Relaxed point defects in Y4Ga2O9 (P21/c)

Each is one defect in a periodic cell, named by the atoms that it adds and removes. Nearby atoms may have rearranged, and its site needn't be the most stable one. Unless it was free, the lattice is the bulk crystal's, which may come from another functional.

One Y vacancy (Ga16O72Y31, charge -3), loosely relaxed in r2SCAN:
119
Lattice="-3.8695 0 -10.7663 7.3795 -10.5874 0.0032 -7.3795 -10.5874 -0.0032" pbc="T T T"
O -4.524 -13.459 -10.479
O -4.343 -2.895 -10.53
O -1.413 -13.5 -10.337
O -8.647 -13.377 -10.234
Y 0.727 -11.823 -10.151
Y -6.583 -11.921 -10.129
Y -2.952 -11.847 -10.002
Y -2.959 -1.262 -9.872
O -8.404 -10.649 -9.601
O -4.815 -10.504 -9.581
Ga -6.733 -7.074 -9.621
Ga 0.578 -7.101 -9.579
O 2.603 -10.504 -9.545
O -8.422 -7.86 -9.482
O -1.08 -7.841 -9.513
Ga -2.73 -17.677 -9.413
Ga -2.737 -7.109 -9.431
O -1.05 -10.915 -9.343
O -2.851 -15.903 -9.114
O -6.663 -5.34 -9.046
O -6.661 -15.979 -8.859
O -2.808 -5.34 -8.945
Y -4.712 -14.77 -8.586
Y -4.7 -4.186 -8.614
Y -1.113 -14.605 -8.409
Y -1.08 -4.055 -8.351
O -6.39 -13.263 -8.291
O 0.986 -13.278 -8.345
O -3.238 -13.221 -8.065
O 1.121 -8.054 -8.081
O -6.224 -7.992 -8.112
O -3.235 -2.646 -8.034
O -3.118 -18.582 -7.849
Y -1.014 -9.369 -7.803
O -3.109 -8.031 -7.845
Y -8.38 -9.357 -7.739
Y -4.748 -9.516 -7.509
Y 2.612 -9.517 -7.453
O -6.653 -10.615 -7.014
O 4.598 -10.618 -7.024
O -2.838 -10.567 -6.872
O 0.757 -10.622 -6.922
Ga -6.74 -12.388 -6.693
Ga 0.639 -12.411 -6.737
O -1.111 -15.943 -6.565
O -1.046 -13.178 -6.59
O -1.033 -2.588 -6.556
O -4.652 -15.772 -6.501
Ga -2.711 -12.34 -6.53
O -1.067 -5.334 -6.504
O -4.693 -5.194 -6.535
Ga -2.704 -1.771 -6.493
Y -6.541 -6.536 -6.341
Y 0.868 -6.538 -6.346
Y -2.873 -6.611 -6.115
Y -2.899 -17.264 -5.988
O -0.824 -18.652 -5.899
O -0.766 -8.063 -5.909
O -5.088 -8.09 -5.664
O 2.417 -8.043 -5.65
O -6.193 -13.061 -5.099
O 1.156 -13.141 -5.144
O -3.077 -13.108 -4.89
O -3.083 -2.53 -4.876
Y -1.017 -14.575 -4.716
Y -0.997 -3.984 -4.667
Y -4.737 -14.633 -4.467
Y 2.639 -14.642 -4.454
Ga -1.135 -19.462 -4.267
O 0.784 -16.007 -4.295
Ga -1.152 -8.823 -4.292
O -2.831 -8.013 -4.257
O -2.818 -5.258 -4.273
O -2.829 -15.851 -4.185
O 0.796 -5.364 -4.247
O -2.79 -18.642 -4.113
Ga -4.515 -8.78 -4.086
O -8.428 -10.666 -4.013
Ga 2.85 -8.75 -3.991
O -1.095 -10.592 -3.894
O -4.607 -10.554 -3.765
O 2.762 -10.545 -3.836
Y 0.872 -11.65 -3.278
Y -6.502 -11.646 -3.231
O -0.791 -13.171 -2.972
Y -2.841 -11.796 -3.048
Y 4.514 -11.77 -3.013
O -0.784 -2.545 -2.92
O -0.503 -18.672 -2.736
O -5.016 -13.181 -2.662
O 2.407 -13.145 -2.7
O -0.659 -7.964 -2.726
O 2.483 -7.689 -2.58
O -4.821 -7.889 -2.499
Y -2.782 -6.565 -2.437
Y -2.895 -17.167 -2.296
Y 0.822 -17.016 -2.213
Y 0.827 -6.415 -2.103
O 2.774 -15.819 -1.873
O -1.012 -15.809 -1.81
O -1.098 -5.21 -1.836
O 2.766 -5.223 -1.587
Ga -1.108 -14.056 -1.375
Ga -1.126 -3.466 -1.357
Ga 2.894 -14.119 -1.217
O -2.797 -13.276 -1.242
O 4.567 -13.331 -1.169
O 0.557 -10.941 -1.228
O 4.895 -10.632 -1.217
O -2.811 -10.488 -1.179
Ga -4.485 -14.06 -1.141
O -6.412 -10.656 -1.124
Y -0.887 -19.851 -0.784
Y -0.856 -9.296 -0.839
Y -4.627 -9.198 -0.644
O -2.651 -7.767 -0.533
O -2.205 -18.091 -0.41
O 0.76 -18.342 -0.302
O 0.214 -7.476 -0.164

One Y vacancy (Ga16O72Y31, charge -2, atomic moments summing to 0.8 μB), relaxed in r2SCAN:
119
Lattice="-3.8695 0 -10.7663 7.3795 -10.5874 0.0032 -7.3795 -10.5874 -0.0032" pbc="T T T"
O -4.52 -13.459 -10.478
O -4.361 -2.877 -10.524
O -1.389 -13.467 -10.326
O -8.649 -13.379 -10.236
Y -6.588 -11.928 -10.126
Y 0.764 -11.85 -10.142
Y -2.979 -11.86 -9.997
Y -2.949 -1.264 -9.865
O -8.401 -10.647 -9.605
O -4.815 -10.503 -9.584
O 2.604 -10.505 -9.561
Ga -6.736 -7.071 -9.621
Ga 0.587 -7.088 -9.562
O -8.426 -7.858 -9.492
O -1.077 -7.841 -9.51
Ga -2.729 -17.67 -9.412
O -1.04 -10.863 -9.391
Ga -2.75 -7.108 -9.432
O -2.849 -15.896 -9.122
O -6.662 -5.337 -9.051
O -2.806 -5.344 -8.952
O -6.659 -15.969 -8.881
Y -4.711 -14.771 -8.58
Y -4.699 -4.191 -8.613
Y -1.111 -14.618 -8.413
O -6.391 -13.267 -8.291
O 0.991 -13.278 -8.342
Y -1.081 -4.051 -8.348
O -3.235 -13.22 -8.069
O -6.222 -7.988 -8.113
O 1.11 -8.05 -8.074
O -3.228 -2.655 -8.039
O -3.119 -18.579 -7.852
Y -1.007 -9.348 -7.763
O -3.089 -8.032 -7.844
Y -8.379 -9.355 -7.743
Y -4.753 -9.513 -7.51
Y 2.619 -9.514 -7.466
O -6.651 -10.614 -7.019
O 4.594 -10.621 -7.035
O -2.818 -10.574 -6.905
O 0.751 -10.628 -6.95
Ga -6.738 -12.387 -6.697
Ga 0.645 -12.416 -6.736
O -1.11 -15.944 -6.569
O -1.044 -13.176 -6.603
O -1.031 -2.586 -6.553
O -4.649 -15.774 -6.501
Ga -2.711 -12.345 -6.531
O -1.064 -5.339 -6.506
O -4.696 -5.195 -6.53
Ga -2.703 -1.772 -6.501
Y -6.541 -6.54 -6.334
Y 0.872 -6.534 -6.322
Y -2.878 -6.602 -6.103
Y -2.897 -17.264 -5.992
O -0.824 -18.655 -5.901
O -0.761 -8.065 -5.894
O -5.083 -8.093 -5.667
O 2.418 -8.054 -5.661
O -6.186 -13.058 -5.103
O 1.15 -13.14 -5.139
O -3.068 -13.108 -4.891
O -3.091 -2.525 -4.883
Y -1.017 -14.569 -4.733
Y -0.995 -3.982 -4.671
Y -4.736 -14.628 -4.472
Y 2.637 -14.647 -4.45
Ga -1.134 -19.458 -4.268
O 0.774 -16.001 -4.281
Ga -1.159 -8.825 -4.278
O -2.835 -8.01 -4.253
O -2.816 -5.251 -4.268
O -2.824 -15.846 -4.182
O 0.797 -5.36 -4.246
O -2.793 -18.644 -4.118
Ga -4.518 -8.777 -4.082
O -8.436 -10.659 -3.984
Ga 2.847 -8.751 -4.002
O -1.095 -10.596 -3.878
O -4.601 -10.552 -3.759
O 2.755 -10.545 -3.819
Y 0.868 -11.665 -3.291
Y -6.496 -11.651 -3.247
O -0.779 -13.201 -2.958
Y -2.846 -11.802 -3.041
Y 4.504 -11.784 -3.038
O -0.785 -2.543 -2.922
O -0.5 -18.669 -2.736
O -5.013 -13.184 -2.664
O 2.416 -13.14 -2.701
O -0.67 -7.959 -2.718
O 2.478 -7.685 -2.595
O -4.825 -7.884 -2.493
Y -2.782 -6.559 -2.433
Y -2.913 -17.161 -2.323
Y 0.825 -17.011 -2.21
Y 0.822 -6.411 -2.111
O 2.774 -15.806 -1.862
O -1.097 -5.209 -1.819
O -1.04 -15.847 -1.742
O 2.761 -5.229 -1.585
Ga -1.116 -14.076 -1.362
Ga -1.12 -3.464 -1.357
Ga 2.899 -14.105 -1.211
O -2.797 -13.283 -1.239
O 4.575 -13.308 -1.176
O 0.563 -10.951 -1.223
O 4.862 -10.614 -1.205
O -2.812 -10.492 -1.176
Ga -4.486 -14.065 -1.142
O -6.413 -10.661 -1.131
Y -0.847 -19.862 -0.804
Y -0.869 -9.292 -0.84
Y -4.619 -9.2 -0.645
O -2.647 -7.769 -0.531
O -2.243 -18.133 -0.413
O 0.735 -18.335 -0.295
O 0.231 -7.494 -0.172

One Ga vacancy (Ga15O72Y32, charge -3), loosely relaxed in r2SCAN:
119
Lattice="-3.8695 0 -10.7663 7.3795 -10.5874 0.0032 -7.3795 -10.5874 -0.0032" pbc="T T T"
O -4.432 -13.428 -10.511
O -4.548 -2.77 -10.489
O -8.731 -13.385 -10.259
O -1.281 -13.414 -10.234
Y -6.597 -11.934 -10.112
Y 0.809 -11.928 -10.114
Y -2.951 -11.853 -9.834
O -1.112 -7.898 -9.78
Y -2.975 -1.23 -9.814
O -1.007 -10.68 -9.725
Ga 0.555 -7.081 -9.678
O -8.399 -10.66 -9.588
O -4.847 -10.526 -9.591
O 2.618 -10.484 -9.577
Ga -6.728 -7.078 -9.623
O -8.402 -7.881 -9.478
Ga -2.752 -7.116 -9.462
Ga -2.692 -17.669 -9.392
O -6.706 -15.92 -9.121
O -2.848 -15.898 -9.146
O -6.672 -5.358 -9.024
O -2.82 -5.341 -9.047
Y -4.724 -14.815 -8.584
Y -4.725 -4.216 -8.619
Y -1.096 -4.068 -8.384
Y -1.118 -14.655 -8.342
O -6.379 -13.286 -8.296
O 0.973 -13.312 -8.29
O -6.176 -7.984 -8.121
O 1.015 -8.007 -8.15
O -3.159 -13.341 -8.047
O -3.248 -2.703 -8.034
O -3.072 -18.614 -7.864
Y -0.984 -9.325 -7.893
O -3.032 -8.026 -7.858
Y -8.404 -9.371 -7.721
Y -4.745 -9.506 -7.525
Y 2.59 -9.426 -7.427
O -2.786 -10.704 -7.222
O 4.547 -10.658 -7.092
O 0.694 -10.619 -7.129
O -6.624 -10.63 -7.032
Ga -6.742 -12.401 -6.703
Ga 0.655 -12.376 -6.721
O -1.051 -2.58 -6.594
O -1.12 -15.966 -6.519
O -4.759 -15.712 -6.513
O -0.991 -13.196 -6.467
Ga -2.68 -12.396 -6.533
O -1.1 -5.34 -6.535
O -4.696 -5.189 -6.543
Ga -2.736 -1.79 -6.51
Y -6.567 -6.55 -6.333
Y 0.893 -6.593 -6.248
Y -2.886 -6.616 -6.077
O -0.801 -18.698 -5.907
Y -3.01 -17.412 -5.862
O -0.775 -8.135 -5.93
O 2.475 -7.959 -5.815
O -5.026 -8.061 -5.692
O 1.403 -12.868 -5.153
O -6.261 -13.061 -5.083
O -3.142 -13.081 -4.912
O -3.063 -2.479 -4.84
Y -0.997 -3.951 -4.699
Y -1.103 -14.676 -4.643
Y 2.615 -14.595 -4.498
Y -4.799 -14.618 -4.414
O 0.807 -15.996 -4.302
Ga -1.132 -8.821 -4.272
O -2.808 -7.994 -4.255
Ga -1.122 -19.383 -4.211
O -2.916 -15.799 -4.207
O 0.727 -5.38 -4.237
O -2.842 -5.212 -4.228
Ga -4.514 -8.726 -4.075
O -2.689 -18.507 -3.959
O -8.407 -10.621 -4.002
O -1.05 -10.568 -3.782
O -4.579 -10.511 -3.84
Y -6.47 -11.571 -3.26
Y 0.91 -11.705 -3.205
Y 4.655 -11.693 -3.062
O -0.885 -13.141 -2.988
Y -2.859 -11.817 -3.043
O 2.793 -10.689 -3.022
O -0.689 -2.56 -2.889
O -0.145 -18.827 -2.765
O -4.918 -13.009 -2.689
O -0.686 -7.937 -2.709
O 1.931 -13.573 -2.578
O -4.745 -7.864 -2.469
Y -2.765 -6.549 -2.384
Y -3.011 -17.12 -2.34
Y 0.884 -16.987 -2.179
O 2.517 -7.686 -2.082
Y 0.809 -6.415 -2.116
O -1.015 -15.818 -1.869
O 2.64 -5.039 -1.883
O -1.098 -5.214 -1.666
O 2.863 -15.964 -1.516
Ga -1.076 -14.066 -1.384
Ga -1.182 -3.444 -1.352
O 4.48 -13.28 -1.34
Ga -4.514 -13.978 -1.182
O -2.78 -13.316 -1.169
O -2.84 -10.526 -1.171
Ga 2.846 -14.177 -1.12
O -6.382 -10.684 -1.105
O 0.798 -10.72 -1.078
O 4.836 -10.55 -1.138
Y 2.795 -9.534 -1.103
Y -0.934 -9.311 -0.854
Y -0.789 -19.846 -0.804
Y -4.616 -9.198 -0.633
O -2.64 -7.815 -0.512
O 5.089 -7.635 -0.508
O 0.746 -18.323 -0.271
O 0.189 -7.569 -0.159

One Ga vacancy (Ga15O72Y32, charge -2, atomic moments summing to 0.9 μB), loosely relaxed in r2SCAN:
119
Lattice="-3.8695 0 -10.7663 7.3795 -10.5874 0.0032 -7.3795 -10.5874 -0.0032" pbc="T T T"
O -4.418 -13.432 -10.49
O -4.551 -2.783 -10.502
O -8.725 -13.41 -10.271
O -1.272 -13.413 -10.243
Y 0.791 -11.951 -10.113
Y -6.608 -11.912 -10.104
Y -2.973 -1.254 -9.884
Y -2.958 -11.852 -9.82
O -1.011 -10.694 -9.69
O -1.082 -7.909 -9.687
O -8.428 -10.659 -9.605
O -4.852 -10.523 -9.591
O 2.637 -10.485 -9.579
Ga -6.742 -7.084 -9.63
Ga 0.578 -7.089 -9.605
O -8.422 -7.875 -9.517
Ga -2.717 -17.678 -9.449
Ga -2.734 -7.125 -9.439
O -2.85 -15.92 -9.094
O -6.698 -15.935 -9.033
O -6.65 -5.377 -8.996
O -2.81 -5.344 -9.045
Y -4.725 -14.803 -8.593
Y -4.707 -4.209 -8.619
Y -1.104 -14.639 -8.351
Y -1.089 -4.062 -8.379
O -6.382 -13.282 -8.299
O 0.977 -13.321 -8.29
O -6.225 -8.022 -8.128
O 1.08 -7.998 -8.059
O -3.156 -13.344 -8.034
O -3.241 -2.666 -8.049
O -3.099 -18.619 -7.91
Y -0.982 -9.346 -7.852
O -3.044 -8.027 -7.838
Y -8.386 -9.36 -7.748
Y -4.749 -9.514 -7.527
Y 2.634 -9.503 -7.484
O -2.79 -10.701 -7.186
O 0.723 -10.627 -7.119
O -6.635 -10.64 -7.021
O 4.583 -10.63 -7.015
Ga -6.731 -12.415 -6.696
Ga 0.666 -12.385 -6.718
O -1.044 -2.593 -6.579
O -1.083 -15.939 -6.538
O -4.731 -15.75 -6.508
O -0.986 -13.186 -6.47
Ga -2.683 -12.401 -6.517
O -1.075 -5.352 -6.519
O -4.671 -5.184 -6.546
Ga -2.721 -1.787 -6.509
Y -6.539 -6.538 -6.357
Y 0.85 -6.55 -6.234
Y -2.89 -6.622 -6.062
Y -2.957 -17.256 -6.038
O -0.804 -18.668 -5.918
O -0.763 -8.129 -5.901
O -5.006 -8.055 -5.71
O 2.542 -7.98 -5.747
O -6.242 -13.101 -5.084
O 1.4 -12.879 -5.145
O -3.123 -13.105 -4.895
O -3.05 -2.465 -4.832
Y -0.983 -3.954 -4.683
Y -1.067 -14.652 -4.636
Y 2.633 -14.591 -4.504
Y -4.752 -14.645 -4.376
Ga -1.278 -19.373 -4.288
O 0.819 -15.992 -4.319
O -2.964 -18.587 -4.247
O -2.846 -15.842 -4.239
Ga -1.122 -8.811 -4.243
O -2.808 -7.992 -4.215
O 0.759 -5.397 -4.234
O -2.831 -5.21 -4.221
Ga -4.5 -8.753 -4.106
O -8.38 -10.537 -3.871
O -4.571 -10.538 -3.875
O -1.041 -10.552 -3.745
Y -6.448 -11.608 -3.275
Y 0.917 -11.702 -3.197
O -0.879 -13.123 -2.983
Y -2.846 -11.81 -3.037
Y 4.652 -11.7 -3.038
O 2.8 -10.688 -2.994
O -0.69 -2.558 -2.893
O -0.721 -18.499 -2.755
O -4.91 -13.031 -2.675
O -0.657 -7.917 -2.698
O 1.925 -13.588 -2.581
O -4.889 -7.904 -2.528
Y -2.902 -17.212 -2.397
Y -2.764 -6.532 -2.379
Y 0.831 -16.956 -2.214
O 2.589 -7.704 -2.088
Y 0.871 -6.431 -2.102
O 2.74 -5.067 -1.922
O -1.018 -15.776 -1.85
O -1.07 -5.229 -1.681
O 2.845 -15.982 -1.513
Ga -1.065 -14.035 -1.371
Ga -1.18 -3.462 -1.362
O 4.481 -13.299 -1.348
Ga -4.464 -14.015 -1.184
O -2.763 -13.278 -1.156
O -6.408 -10.645 -1.158
O -2.852 -10.507 -1.173
Ga 2.841 -14.19 -1.126
O 0.792 -10.737 -1.065
O 4.8 -10.554 -1.108
Y 2.763 -9.536 -1.059
Y -0.931 -9.312 -0.866
Y -0.839 -19.837 -0.821
Y -4.636 -9.192 -0.66
O -2.637 -7.803 -0.528
O 5.082 -7.626 -0.439
O 0.728 -18.326 -0.333
O 0.272 -7.617 -0.168

One interstitial O atom (Ga16O73Y32, charge -2), loosely relaxed in r2SCAN:
121
Lattice="-3.8695 0 -10.7663 7.3795 -10.5874 0.0032 -7.3795 -10.5874 -0.0032" pbc="T T T"
O -4.53 -13.411 -10.469
O -4.289 -2.843 -10.498
O -8.644 -13.352 -10.256
O -1.408 -13.416 -10.259
Y -6.608 -11.955 -10.146
Y -3.025 -11.855 -9.865
Y 0.729 -11.773 -9.89
O -1.199 -10.608 -9.766
O -8.306 -10.615 -9.698
O -4.856 -10.491 -9.651
O 2.601 -10.484 -9.665
O -1.087 -7.888 -9.72
Y -2.912 -1.217 -9.724
O -8.486 -7.868 -9.571
Ga -6.805 -7.073 -9.646
Ga 0.601 -7.096 -9.637
Ga -2.749 -7.111 -9.505
Ga -2.808 -17.725 -9.398
O -6.695 -5.335 -9.157
O -2.793 -5.348 -9.153
O -6.67 -15.959 -9.027
O -2.86 -15.952 -9.028
Y -4.695 -4.238 -8.69
Y -4.736 -14.796 -8.586
Y -1.064 -14.603 -8.391
Y -1.142 -4.012 -8.354
O 1.028 -13.397 -8.312
O -6.42 -13.281 -8.279
O -6.253 -7.959 -8.13
O 1.055 -8.029 -8.11
O -3.212 -13.302 -8.048
O -3.187 -2.815 -8.05
Y -1.06 -9.322 -7.885
O -3.121 -7.981 -7.91
O -3.145 -18.608 -7.803
Y -8.362 -9.358 -7.803
O 0.505 -10.772 -7.642
Y -4.779 -9.496 -7.567
Y 2.58 -9.662 -7.495
O -2.627 -0.151 -7.523
O -2.849 -10.639 -7.168
O -6.635 -10.605 -7.014
Ga -6.834 -12.376 -6.707
Ga 0.911 -12.367 -6.715
O -1.046 -15.93 -6.555
O -0.937 -13.096 -6.63
Ga -2.629 -12.35 -6.574
O -1.149 -2.502 -6.562
O -4.686 -15.824 -6.508
O -1.079 -5.351 -6.541
O -4.673 -5.223 -6.534
Ga -3.013 -1.723 -6.527
O 2.604 -11.553 -6.311
Y -6.508 -6.55 -6.291
Y 0.833 -6.588 -6.324
Y -2.84 -17.168 -6.092
Y -2.882 -6.638 -6.073
O -0.863 -8.11 -5.956
O -0.788 -18.684 -5.899
O -5.019 -8.103 -5.693
O 2.139 -8.262 -5.616
O -6.264 -13.08 -5.112
O 1.015 -13.244 -5.019
O -3.049 -13.075 -4.934
Y -0.942 -14.478 -4.771
Y -1.031 -3.887 -4.756
O -3.024 -2.536 -4.798
Y -4.74 -14.619 -4.494
Y 2.661 -14.638 -4.439
Ga -1.18 -19.38 -4.25
O -2.875 -18.591 -4.266
Ga -1.151 -8.816 -4.291
O 0.805 -5.378 -4.257
O 0.817 -16.015 -4.241
O -2.801 -15.804 -4.239
O -2.833 -8.019 -4.189
O -2.795 -5.259 -4.243
Ga -4.523 -8.769 -4.074
Ga 2.823 -8.755 -4.028
O -1.035 -10.576 -3.836
O -4.61 -10.547 -3.775
O -8.453 -10.519 -3.674
Y 0.912 -11.698 -3.281
O 2.79 -10.424 -3.313
Y -6.49 -11.662 -3.229
Y -2.856 -11.826 -3.062
O -0.77 -13.152 -2.901
Y 4.53 -11.851 -2.93
O -0.778 -2.57 -2.888
O -0.629 -7.918 -2.766
O -0.682 -18.454 -2.742
O -4.976 -13.159 -2.699
O 2.449 -13.157 -2.647
O -4.877 -7.866 -2.5
O 2.539 -7.764 -2.478
Y -2.783 -17.097 -2.392
Y -2.776 -6.522 -2.4
Y 0.833 -16.966 -2.157
Y 0.823 -6.348 -2.177
O 2.804 -15.795 -1.755
O -1.028 -15.832 -1.652
O -1.066 -5.235 -1.663
O 2.774 -5.197 -1.717
Ga -1.13 -14.063 -1.339
O -2.811 -13.295 -1.253
Ga -1.097 -3.455 -1.289
Ga -4.505 -14.06 -1.155
O 0.829 -10.718 -1.184
O -6.4 -10.647 -1.164
O -2.819 -10.518 -1.244
Ga 2.94 -14.081 -1.12
O 4.609 -13.275 -1.066
O 4.591 -10.527 -1.085
Y -0.886 -19.919 -0.906
Y -0.93 -9.321 -0.923
Y 2.706 -9.351 -0.847
Y -4.634 -9.246 -0.691
O -2.604 -7.791 -0.535
O 4.892 -7.741 -0.53
O 0.587 -18.345 -0.282
O 0.498 -7.744 -0.321

One interstitial O atom (Ga16O73Y32, charge -1, atomic moments summing to 0.9 μB), loosely relaxed in r2SCAN:
121
Lattice="-3.8695 0 -10.7663 7.3795 -10.5874 0.0032 -7.3795 -10.5874 -0.0032" pbc="T T T"
O -4.522 -13.403 -10.469
O -4.292 -2.859 -10.502
O -8.638 -13.356 -10.264
O -1.402 -13.409 -10.266
Y -6.619 -11.953 -10.142
Y 0.718 -11.779 -9.944
Y -3.027 -11.848 -9.85
Y -2.936 -1.237 -9.757
O -8.353 -10.63 -9.654
O -1.181 -10.61 -9.742
O 2.583 -10.483 -9.666
O -1.092 -7.883 -9.696
O -4.866 -10.49 -9.641
O -8.491 -7.88 -9.562
Ga -6.809 -7.086 -9.633
Ga 0.593 -7.083 -9.65
Ga -2.763 -7.118 -9.498
Ga -2.811 -17.732 -9.406
O -2.798 -5.353 -9.162
O -6.69 -5.355 -9.122
O -2.857 -15.965 -9.019
O -6.67 -15.948 -9.048
Y -4.695 -4.255 -8.696
Y -4.733 -14.799 -8.594
Y -1.075 -14.617 -8.405
Y -1.124 -4.039 -8.378
O 1.025 -13.384 -8.348
O -6.403 -13.284 -8.285
O -6.293 -7.992 -8.113
O 1.058 -8.003 -8.118
O -3.169 -2.834 -8.064
O -3.197 -13.317 -8.047
Y -1.08 -9.316 -7.873
O -3.138 -7.989 -7.906
O -3.147 -18.624 -7.81
Y -8.371 -9.357 -7.79
O 0.535 -10.741 -7.576
Y -4.794 -9.506 -7.553
Y 2.54 -9.579 -7.534
O -2.74 -0.176 -7.452
O -2.85 -10.652 -7.175
O -6.658 -10.612 -6.998
Ga 0.85 -12.379 -6.778
Ga -6.792 -12.392 -6.707
O -1.046 -15.922 -6.558
O -0.941 -13.117 -6.618
Ga -2.638 -12.36 -6.57
O -1.101 -2.54 -6.565
O -4.688 -15.829 -6.506
O -1.078 -5.359 -6.545
O -4.673 -5.209 -6.533
Ga -2.897 -1.829 -6.52
O 2.708 -11.59 -6.331
Y 0.828 -6.585 -6.312
Y -6.51 -6.538 -6.301
Y -2.836 -17.154 -6.104
Y -2.888 -6.639 -6.07
O -0.868 -8.114 -5.951
O -0.799 -18.677 -5.904
O -5.028 -8.09 -5.688
O 2.123 -8.285 -5.625
O -6.244 -13.091 -5.107
O 1.142 -13.087 -5.073
O -3.041 -13.078 -4.926
Y -0.956 -14.487 -4.762
O -2.995 -2.558 -4.792
Y -1.003 -3.922 -4.733
Y -4.732 -14.625 -4.476
Y 2.676 -14.64 -4.42
Ga -1.19 -19.368 -4.252
O -2.885 -18.575 -4.28
O 0.807 -15.963 -4.252
Ga -1.157 -8.81 -4.28
O 0.807 -5.387 -4.256
O -2.767 -15.789 -4.25
O -2.841 -8.017 -4.188
O -2.798 -5.262 -4.243
Ga -4.531 -8.765 -4.071
Ga 2.821 -8.747 -4.03
O -1.042 -10.562 -3.794
O -4.614 -10.543 -3.78
O -8.458 -10.503 -3.662
O 2.789 -10.438 -3.372
Y -6.49 -11.66 -3.232
Y 0.903 -11.673 -3.225
Y -2.868 -11.814 -3.057
O -0.74 -13.172 -2.918
Y 4.531 -11.844 -2.934
O -0.772 -2.569 -2.892
O -0.641 -7.906 -2.756
O -0.693 -18.435 -2.749
O -4.968 -13.146 -2.699
O 2.453 -13.145 -2.654
O -4.886 -7.869 -2.491
O 2.536 -7.771 -2.477
Y -2.779 -17.091 -2.397
Y -2.775 -6.529 -2.396
Y 0.829 -16.957 -2.159
Y 0.824 -6.35 -2.17
O 2.801 -15.783 -1.782
O 2.781 -5.187 -1.752
O -1.067 -5.234 -1.677
O -1.029 -15.832 -1.642
Ga -1.116 -14.059 -1.341
O -2.796 -13.288 -1.262
Ga -1.098 -3.457 -1.299
Ga -4.492 -14.058 -1.165
O -6.413 -10.654 -1.157
O 0.841 -10.701 -1.162
O -2.841 -10.517 -1.222
Ga 2.936 -14.074 -1.13
O 4.61 -13.27 -1.072
O 4.574 -10.517 -1.099
Y -0.896 -19.914 -0.922
Y -0.941 -9.32 -0.916
Y 2.698 -9.32 -0.816
Y -4.65 -9.25 -0.681
O -2.604 -7.787 -0.524
O 4.872 -7.745 -0.537
O 0.584 -18.349 -0.288
O 0.513 -7.758 -0.322

One interstitial Y atom (Ga16O72Y33, charge +3), relaxed in r2SCAN:
121
Lattice="-3.8695 0 -10.7663 7.3795 -10.5874 0.0032 -7.3795 -10.5874 -0.0032" pbc="T T T"
O -4.363 -13.771 -10.522
O -4.41 -2.674 -10.457
O -1.627 -13.836 -10.391
O -8.682 -13.339 -10.206
Y -6.666 -11.893 -10.055
Y 0.946 -11.718 -9.96
Y -2.996 -11.927 -9.894
Y -2.922 -1.169 -9.754
O -1.092 -10.788 -9.667
O -8.367 -10.613 -9.579
O -4.806 -10.606 -9.639
O 2.671 -10.336 -9.576
O -8.51 -7.897 -9.552
O -1.046 -7.948 -9.606
Ga -6.8 -7.121 -9.62
Ga -2.735 -7.15 -9.459
Ga 0.596 -7.045 -9.546
Ga -2.817 -17.847 -9.266
O -2.802 -5.352 -9.223
O -6.678 -15.892 -8.989
O -6.679 -5.444 -8.9
O -2.932 -16.023 -8.848
Y -4.68 -4.217 -8.708
O 0.936 -13.364 -8.361
Y -1.131 -4.077 -8.361
Y -4.841 -14.76 -8.265
Y -1.04 -14.588 -8.302
O -6.36 -13.218 -8.242
O -6.301 -8.093 -8.142
O -3.178 -13.309 -8.046
O 1.145 -7.936 -8.039
O -3.242 -2.719 -8.019
O -3.103 -8.005 -7.865
Y -1.056 -9.376 -7.795
O -3.096 -18.634 -7.678
Y -8.345 -9.366 -7.689
Y -4.761 -9.527 -7.544
O 0.728 -10.706 -7.401
Y 2.588 -9.482 -7.419
O 4.571 -10.668 -7.162
O -2.823 -10.64 -7.068
O -6.631 -10.612 -6.947
Ga 0.665 -12.398 -6.787
Ga -6.741 -12.379 -6.622
O -4.611 -5.172 -6.622
O -1.026 -2.596 -6.585
O -1.085 -15.885 -6.541
O -1.02 -13.115 -6.54
Ga -2.736 -12.365 -6.513
Y -6.492 -6.488 -6.492
O -1.09 -5.37 -6.498
Ga -2.688 -1.776 -6.529
O -4.708 -15.825 -6.344
Y 0.802 -6.599 -6.169
Y -2.898 -6.636 -6.05
Y -2.826 -17.129 -6.002
O -0.768 -18.592 -5.868
O -0.837 -8.161 -5.916
O -5.025 -8.014 -5.691
O 2.116 -8.282 -5.533
O 1.274 -12.885 -5.164
O -6.243 -13.118 -5.031
O -3.097 -13.095 -4.875
O -3.018 -2.408 -4.853
Y -0.996 -14.502 -4.73
Y 2.711 -14.52 -4.662
Y -0.978 -3.925 -4.686
O 0.856 -15.887 -4.449
Ga -1.225 -19.419 -4.296
Y -4.749 -14.64 -4.291
O -2.884 -18.558 -4.223
O -2.722 -15.777 -4.158
Ga -1.129 -8.771 -4.22
O -2.814 -7.985 -4.187
O -2.844 -5.185 -4.174
Ga -4.472 -8.792 -4.138
O 0.75 -5.375 -4.142
O -8.455 -10.575 -3.854
Ga 2.824 -8.721 -3.944
O -4.599 -10.551 -3.818
O -1.012 -10.464 -3.565
O 2.809 -10.446 -3.395
Y 0.934 -11.656 -3.233
Y -6.495 -11.605 -3.21
O -0.786 -13.105 -2.965
Y -2.885 -11.772 -3.035
Y 4.581 -11.762 -2.958
O -0.784 -2.54 -2.859
O 2.471 -13.205 -2.753
O -0.724 -18.54 -2.739
Y 0.887 -17.148 -2.702
O -0.677 -7.805 -2.702
O -4.971 -13.057 -2.606
O -4.824 -7.924 -2.518
Y -2.792 -17.11 -2.359
O 2.562 -7.772 -2.373
Y -2.735 -6.529 -2.384
Y 0.821 -6.331 -2.05
O -0.77 -15.78 -1.783
O 2.8 -5.112 -1.813
O 2.601 -15.864 -1.593
Ga -1.216 -14.024 -1.452
O -1.088 -5.195 -1.517
Ga 3.046 -14.077 -1.276
Ga -1.094 -3.398 -1.265
O -2.805 -13.25 -1.163
O -2.847 -10.518 -1.16
Ga -4.516 -14.017 -1.106
O 0.914 -10.76 -1.122
O -6.416 -10.519 -1.117
O 4.684 -10.412 -1.081
O 4.594 -13.186 -1.033
Y -0.9 -9.367 -0.956
Y -0.856 -19.744 -0.793
Y 2.703 -9.345 -0.72
Y -4.57 -9.246 -0.676
O -2.583 -7.794 -0.51
O 4.93 -7.59 -0.453
O 0.523 -17.893 -0.258
O 0.579 -7.849 -0.279
Y 0.836 -15.529 -0.163
